Relaxed point defects in MgZn2Cs2Te4 (Ibam)

Each is one defect in a periodic cell, named by the atoms that it adds and removes. Nearby atoms may have rearranged, and its site needn't be the most stable one. Unless it was free, the lattice is the bulk crystal's, which may come from another functional.

Cu in place of one Zn atom (Cs12CuMg6Te24Zn11, charge +1), relaxed in r2SCAN:
54
Lattice="0 12.9858 0 9.7477 6.4929 -7.7641 -9.7477 6.4929 -7.7641" pbc="T T T"
Te 1.468 14.511 -13.406
Te 1.694 21.332 -13.307
Te -1.497 11.179 -13.243
Te -1.037 17.902 -12.657
Zn 3.022 15.953 -11.92
Mg 3.153 19.54 -11.813
Zn -3.186 9.907 -11.658
Cu -0.069 15.683 -11.669
Zn 3.185 9.917 -11.635
Mg -0.002 12.883 -11.643
Zn -0.005 22.53 -11.64
Mg -3.153 19.532 -11.485
Zn -3.024 15.925 -11.375
Te 1.063 17.867 -10.659
Te -4.938 11.21 -10.152
Te 4.728 14.916 -10.136
Te -4.623 17.675 -10.059
Te 4.657 21.144 -10.103
Te 1.489 11.181 -10.045
Te -1.703 21.322 -9.978
Te -1.485 14.493 -9.87
Cs -8.177 11.381 -7.902
Cs 4.652 11.416 -7.881
Cs 8.271 14.601 -7.864
Cs -7.98 17.876 -7.905
Cs -4.981 8.057 -7.788
Cs 8.046 8.06 -7.847
Cs 1.476 8.102 -7.661
Cs -4.777 14.552 -7.724
Cs 1.699 14.554 -7.685
Cs 5.094 17.918 -7.651
Cs -1.771 11.37 -7.629
Cs -1.561 17.876 -7.643
Te 1.809 4.747 -5.466
Te -5.112 11.198 -5.472
Te -4.808 4.733 -5.374
Te 5.014 8.414 -5.397
Te 1.546 11.221 -5.405
Te 5.094 14.648 -5.435
Te -1.538 14.791 -5.377
Te -1.814 8.262 -5.348
Mg 3.4 6.543 -3.95
Zn 0 3.488 -3.883
Zn 0.002 9.546 -3.88
Zn -3.352 9.976 -3.878
Zn 3.348 9.97 -3.888
Mg -0.004 12.995 -3.887
Zn 3.322 16.027 -3.928
Mg -3.398 6.554 -3.811
Zn -3.32 16.037 -3.838
Te 1.816 8.255 -2.413
Te -1.549 11.224 -2.364
Te 1.536 14.784 -2.393
Te -1.807 4.755 -2.3

Cu in place of one Zn atom (Cs12CuMg6Te24Zn11, charge +3), loosely relaxed in r2SCAN:
54
Lattice="0 12.9858 0 9.7477 6.4929 -7.7641 -9.7477 6.4929 -7.7641" pbc="T T T"
Te 1.484 14.402 -13.375
Te -1.551 11.126 -13.259
Te 1.672 21.273 -13.32
Te -0.977 17.849 -12.667
Zn 2.972 15.932 -11.866
Mg 3.18 19.523 -11.797
Cu 0.029 15.624 -11.711
Zn 0.006 22.521 -11.703
Zn -3.2 9.884 -11.585
Zn 3.153 9.887 -11.645
Mg -0.137 12.818 -11.624
Mg -3.082 19.525 -11.509
Zn -3.065 15.94 -11.389
Te 1.08 17.831 -10.636
Te 1.475 11.192 -10.075
Te -4.895 11.257 -10.117
Te 4.701 14.919 -10.132
Te -4.598 17.709 -10.07
Te 4.645 21.167 -10.106
Te -1.633 21.327 -9.987
Te -1.449 14.576 -9.889
Cs -8.183 11.443 -7.964
Cs -7.989 17.843 -7.955
Cs 8.037 8.063 -7.893
Cs 4.657 11.417 -7.867
Cs 8.25 14.597 -7.945
Cs -4.951 8.057 -7.833
Cs -4.767 14.569 -7.717
Cs 5.053 17.928 -7.673
Cs 1.507 8.103 -7.607
Cs -1.765 11.388 -7.583
Cs 1.713 14.566 -7.628
Cs -1.559 17.928 -7.568
Te -5.164 11.136 -5.476
Te -4.872 4.723 -5.385
Te 1.819 4.745 -5.423
Te 5.029 8.412 -5.4
Te 1.556 11.228 -5.386
Te 5.116 14.649 -5.412
Te -1.542 14.804 -5.363
Te -1.823 8.26 -5.336
Zn -0.014 3.505 -3.866
Mg 3.398 6.56 -3.94
Zn -0.018 9.56 -3.87
Zn -3.353 9.978 -3.896
Zn 3.375 9.996 -3.895
Mg 0.014 13.016 -3.88
Zn 3.369 16.063 -3.924
Mg -3.454 6.548 -3.816
Zn -3.329 16.044 -3.837
Te 1.829 8.297 -2.427
Te -1.573 11.244 -2.383
Te 1.57 14.817 -2.387
Te -1.83 4.765 -2.317

Cu in place of one Zn atom (Cs12CuMg6Te24Zn11, charge +2, atomic moments summing to 0.6 μB), loosely relaxed in r2SCAN:
54
Lattice="0 12.9858 0 9.7477 6.4929 -7.7641 -9.7477 6.4929 -7.7641" pbc="T T T"
Te 1.472 14.482 -13.374
Te 1.678 21.307 -13.308
Te -1.515 11.163 -13.248
Te -1.001 17.869 -12.66
Zn 3.022 15.965 -11.893
Mg 3.164 19.538 -11.805
Zn 3.175 9.911 -11.652
Cu -0.063 15.637 -11.693
Zn 0.002 22.528 -11.66
Zn -3.192 9.897 -11.631
Mg -0.065 12.839 -11.627
Mg -3.139 19.527 -11.494
Zn -3.05 15.933 -11.39
Te 1.074 17.835 -10.646
Te -4.91 11.232 -10.134
Te 1.492 11.191 -10.058
Te 4.714 14.916 -10.136
Te -4.609 17.681 -10.061
Te 4.645 21.161 -10.106
Te -1.666 21.31 -9.993
Te -1.479 14.529 -9.875
Cs -8.171 11.428 -7.951
Cs 8.032 8.046 -7.891
Cs 4.659 11.421 -7.868
Cs 8.261 14.602 -7.903
Cs -7.986 17.855 -7.935
Cs -4.96 8.063 -7.814
Cs -4.785 14.559 -7.713
Cs 5.077 17.92 -7.662
Cs 1.489 8.105 -7.631
Cs -1.765 11.367 -7.607
Cs 1.712 14.547 -7.642
Cs -1.557 17.914 -7.596
Te -5.129 11.185 -5.476
Te -4.836 4.737 -5.386
Te 1.819 4.744 -5.447
Te 5.023 8.412 -5.402
Te 1.549 11.222 -5.396
Te 5.104 14.649 -5.423
Te -1.541 14.795 -5.369
Te -1.821 8.265 -5.348
Zn -0.007 3.498 -3.878
Mg 3.403 6.547 -3.945
Zn -0.005 9.549 -3.882
Zn -3.35 9.977 -3.884
Zn 3.355 9.976 -3.888
Mg 0.004 13 -3.881
Zn 3.343 16.045 -3.917
Mg -3.417 6.553 -3.817
Zn -3.323 16.041 -3.836
Te 1.822 8.267 -2.421
Te -1.556 11.229 -2.372
Te 1.546 14.8 -2.385
Te -1.818 4.758 -2.308

Cu in place of one Zn atom (Cs32CuMg16Te64Zn31, charge -1), relaxed in r2SCAN:
144
Lattice="-12.9969 12.9858 0 12.9969 12.9858 0 0 12.9858 -15.5282" pbc="T T T"
Cs -4.94 17.883 -15.484
Cs -1.506 21.043 -15.501
Cs 4.988 21.065 -15.509
Cs -11.262 24.387 -15.51
Cs 8.245 24.398 -15.522
Cs -8.248 27.564 -15.495
Cs -1.741 27.56 -15.524
Cs 4.785 27.559 -15.516
Cs 11.279 27.592 -15.462
Cs -5.001 30.875 -15.514
Cs 1.514 30.876 -15.526
Cs -1.513 34.048 -15.521
Cs 1.487 17.868 -15.423
Te 1.522 14.686 -13.268
Te -1.685 17.715 -13.192
Te 4.736 17.732 -13.198
Te 8.234 21.243 -13.195
Te -4.761 21.251 -13.206
Te 1.747 21.254 -13.188
Te -8.009 24.207 -13.208
Te -1.512 24.222 -13.209
Te 4.994 24.219 -13.192
Te 11.487 24.223 -13.183
Te -4.991 27.738 -13.196
Te 1.521 27.738 -13.198
Te 8.073 27.746 -13.162
Te -1.738 30.701 -13.194
Te 4.783 30.694 -13.187
Te 1.739 34.223 -13.197
Zn 3.092 16.066 -11.671
Zn 6.444 16.421 -11.655
Mg -3.214 19.453 -11.693
Zn -6.501 22.545 -11.662
Zn 0.003 22.546 -11.655
Zn -3.253 22.914 -11.655
Mg 6.53 25.982 -11.653
Mg 0.003 13.061 -11.641
Zn -3.081 16.065 -11.62
Cu -0.021 16.264 -11.645
Zn -6.437 16.416 -11.641
Mg -9.738 19.478 -11.65
Mg 3.211 19.45 -11.603
Mg 9.742 19.48 -11.641
Zn 6.499 22.543 -11.63
Zn -9.749 22.923 -11.645
Zn 3.256 22.913 -11.64
Zn 9.751 22.924 -11.65
Mg -6.522 25.984 -11.643
Mg 0.004 25.973 -11.649
Zn -3.258 29.03 -11.64
Zn 3.274 29.028 -11.644
Zn 0.006 29.406 -11.648
Zn 0.001 35.543 -11.645
Te 1.514 11.23 -10.103
Te 4.933 14.762 -10.133
Te -4.73 17.728 -10.097
Te 1.677 17.713 -10.112
Te 8.222 17.708 -10.104
Te -8.233 21.245 -10.096
Te 4.762 21.245 -10.091
Te 11.261 21.241 -10.094
Te -1.739 21.254 -10.113
Te -4.992 24.218 -10.102
Te 1.515 24.218 -10.09
Te 8.013 24.203 -10.085
Te -1.506 27.737 -10.092
Te 5.005 27.734 -10.093
Te 1.748 30.698 -10.093
Te -1.53 14.675 -10.015
Cs -1.488 17.869 -7.866
Cs 1.513 8.076 -7.77
Cs -1.736 11.396 -7.778
Cs 4.753 11.41 -7.77
Cs -4.752 14.576 -7.795
Cs 1.716 14.608 -7.832
Cs -7.994 17.887 -7.778
Cs 4.934 17.883 -7.812
Cs 1.503 21.041 -7.793
Cs 8.008 21.049 -7.756
Cs -4.984 21.064 -7.784
Cs -1.736 24.399 -7.76
Cs 4.754 24.391 -7.765
Cs -4.781 27.56 -7.779
Cs 1.743 27.558 -7.767
Cs -1.511 30.875 -7.766
Te -11.256 17.717 -5.451
Te -1.739 8.261 -5.436
Te -4.989 11.225 -5.439
Te 1.51 11.228 -5.43
Te 4.978 14.747 -5.432
Te -8.007 14.753 -5.443
Te -1.513 14.757 -5.417
Te -4.754 17.713 -5.434
Te 1.724 17.713 -5.413
Te 8.231 17.712 -5.438
Te -8.245 21.245 -5.44
Te -1.738 21.238 -5.439
Te 4.75 21.243 -5.44
Te -4.992 24.206 -5.443
Te 1.504 24.204 -5.441
Te -1.518 27.732 -5.446
Zn 0.002 3.434 -3.894
Mg 3.244 6.489 -3.882
Zn 0.006 9.553 -3.88
Zn -3.249 9.929 -3.884
Zn 3.246 9.926 -3.877
Mg -6.5 12.99 -3.885
Mg -0.001 12.99 -3.873
Mg 6.497 12.985 -3.884
Zn -9.749 16.045 -3.889
Zn -3.252 16.047 -3.87
Zn 3.243 16.046 -3.875
Zn 9.748 16.045 -3.883
Zn -6.497 16.425 -3.885
Zn -0.01 16.418 -3.858
Zn 6.499 16.411 -3.883
Mg -3.246 19.476 -3.88
Mg 3.249 19.475 -3.878
Mg 9.746 19.477 -3.886
Zn -6.503 22.537 -3.889
Zn -0.005 22.539 -3.88
Zn 6.494 22.54 -3.89
Zn -3.249 22.91 -3.89
Zn 3.246 22.914 -3.884
Mg -0.003 25.976 -3.887
Te -1.733 4.729 -2.343
Te -4.761 8.26 -2.334
Te 1.739 8.254 -2.325
Te -8.012 11.224 -2.332
Te -1.51 11.216 -2.323
Te 4.99 11.219 -2.326
Te 1.513 14.744 -2.313
Te 8.012 14.745 -2.33
Te -11.491 14.756 -2.34
Te -4.994 14.751 -2.321
Te -8.242 17.71 -2.331
Te -1.747 17.721 -2.305
Te 4.765 17.711 -2.325
Te -4.761 21.246 -2.332
Te 1.738 21.246 -2.328
Te -1.516 24.212 -2.334
Cs -8.008 8.066 -0.009
Cs -4.757 11.407 0
Cs 1.738 11.413 -0.003

Cu in place of one Zn atom (Cs32CuMg16Te64Zn31, atomic moments summing to 0.7 μB), relaxed in r2SCAN:
144
Lattice="-12.9969 12.9858 0 12.9969 12.9858 0 0 12.9858 -15.5282" pbc="T T T"
Cs 4.986 21.081 -15.524
Cs -11.256 24.334 -15.521
Cs -4.761 24.385 -15.507
Cs 8.254 24.388 -15.522
Cs -1.748 27.566 -15.509
Cs 4.798 27.565 -15.495
Cs -5.013 30.874 -15.51
Cs 1.522 30.874 -15.498
Cs 8.042 30.879 -15.491
Cs -1.511 34.033 -15.513
Te 1.5 14.656 -13.279
Te 4.711 17.717 -13.207
Te -4.731 21.229 -13.187
Te 8.22 21.225 -13.198
Te 1.738 21.291 -13.22
Te -7.997 24.177 -13.203
Te -1.517 24.239 -13.204
Te 5.002 24.233 -13.196
Te 11.483 24.185 -13.193
Te -5.008 27.739 -13.187
Te 1.524 27.738 -13.197
Te -1.741 30.694 -13.194
Te 4.791 30.693 -13.186
Te 1.744 34.198 -13.197
Te -1.574 17.718 -13.092
Te 8.105 27.769 -13.147
Zn 3.106 16.061 -11.716
Zn 6.452 16.431 -11.664
Mg 3.197 19.487 -11.667
Zn 6.481 22.528 -11.651
Zn 0.003 22.569 -11.657
Zn -9.743 22.893 -11.651
Zn 3.252 22.939 -11.651
Zn 9.747 22.889 -11.651
Zn 0.006 29.404 -11.652
Zn 0.007 35.511 -11.653
Mg -0.001 12.985 -11.649
Zn -3.11 16.062 -11.578
Cu 0.004 16.198 -11.648
Zn -6.448 16.432 -11.628
Mg -9.729 19.466 -11.645
Mg -3.194 19.487 -11.625
Mg 9.737 19.47 -11.647
Zn -6.481 22.525 -11.639
Zn -3.251 22.944 -11.646
Mg -6.545 25.983 -11.647
Mg 0.004 25.983 -11.646
Mg 6.549 25.981 -11.649
Zn -3.259 29.027 -11.643
Zn 3.276 29.021 -11.646
Te 1.573 17.721 -10.199
Te 1.52 11.205 -10.107
Te 4.893 14.782 -10.149
Te -4.71 17.72 -10.081
Te 8.212 17.71 -10.109
Te -8.221 21.229 -10.093
Te 4.732 21.228 -10.104
Te 11.263 21.22 -10.102
Te -1.731 21.295 -10.084
Te -5.002 24.232 -10.099
Te 1.518 24.229 -10.092
Te 8.004 24.177 -10.095
Te -1.509 27.742 -10.094
Te 5.02 27.736 -10.101
Te 1.754 30.689 -10.098
Te -1.499 14.658 -10.017
Cs 1.513 8.064 -7.785
Cs -1.738 11.35 -7.764
Cs 4.74 11.405 -7.772
Cs -4.742 14.544 -7.756
Cs 1.718 14.557 -7.76
Cs -7.983 17.889 -7.779
Cs 4.951 17.89 -7.799
Cs 8.002 21.038 -7.766
Cs -4.984 21.081 -7.775
Cs 1.491 21.085 -7.752
Cs -1.748 24.428 -7.754
Cs 4.761 24.386 -7.781
Cs -4.799 27.565 -7.806
Cs 1.749 27.564 -7.781
Cs -1.517 30.875 -7.793
Cs -1.518 17.878 -7.742
Te -1.737 8.245 -5.425
Te -4.99 11.216 -5.44
Te 1.504 11.225 -5.434
Te -8.01 14.745 -5.445
Te -1.514 14.747 -5.416
Te 4.984 14.75 -5.443
Te -11.272 17.716 -5.437
Te -4.755 17.712 -5.43
Te 1.737 17.707 -5.435
Te 8.233 17.71 -5.44
Te 4.755 21.24 -5.446
Te -8.243 21.25 -5.446
Te -1.744 21.25 -5.434
Te -4.993 24.217 -5.444
Te 1.509 24.21 -5.439
Te -1.524 27.742 -5.436
Zn -0.006 3.428 -3.871
Zn 0.001 9.556 -3.876
Zn -3.25 9.924 -3.883
Zn 3.25 9.931 -3.884
Mg -6.501 12.984 -3.883
Mg 0.003 12.988 -3.867
Mg 6.497 12.988 -3.885
Zn -9.749 16.047 -3.895
Zn -3.251 16.048 -3.864
Zn 3.252 16.043 -3.88
Zn 9.742 16.045 -3.875
Zn -6.497 16.412 -3.888
Zn -0.006 16.414 -3.868
Zn 6.499 16.414 -3.887
Mg -9.75 19.48 -3.89
Mg -3.25 19.482 -3.874
Mg 3.257 19.473 -3.886
Mg 9.738 19.476 -3.877
Zn -6.504 22.545 -3.892
Zn 0.001 22.54 -3.878
Zn 6.492 22.539 -3.89
Zn -3.255 22.918 -3.887
Zn 3.247 22.909 -3.885
Mg -0.008 25.971 -3.889
Te -1.748 4.729 -2.313
Te -4.766 8.259 -2.328
Te 1.745 8.265 -2.327
Te -8.012 11.216 -2.33
Te -1.517 11.224 -2.325
Te 4.988 11.229 -2.329
Te -11.484 14.741 -2.341
Te -4.993 14.744 -2.32
Te 8.005 14.749 -2.321
Te 1.519 14.756 -2.315
Te -8.239 17.711 -2.339
Te -1.737 17.72 -2.312
Te 4.767 17.71 -2.325
Te 1.741 21.232 -2.334
Te -4.766 21.253 -2.33
Te -1.513 24.206 -2.329
Cs 1.514 4.888 -0.006
Cs -7.997 8.05 0
Cs -1.493 8.102 -0.008
Cs 1.746 11.445 -0.01
Cs -8.254 14.545 -0.005
Cs 11.28 14.567 -0.007
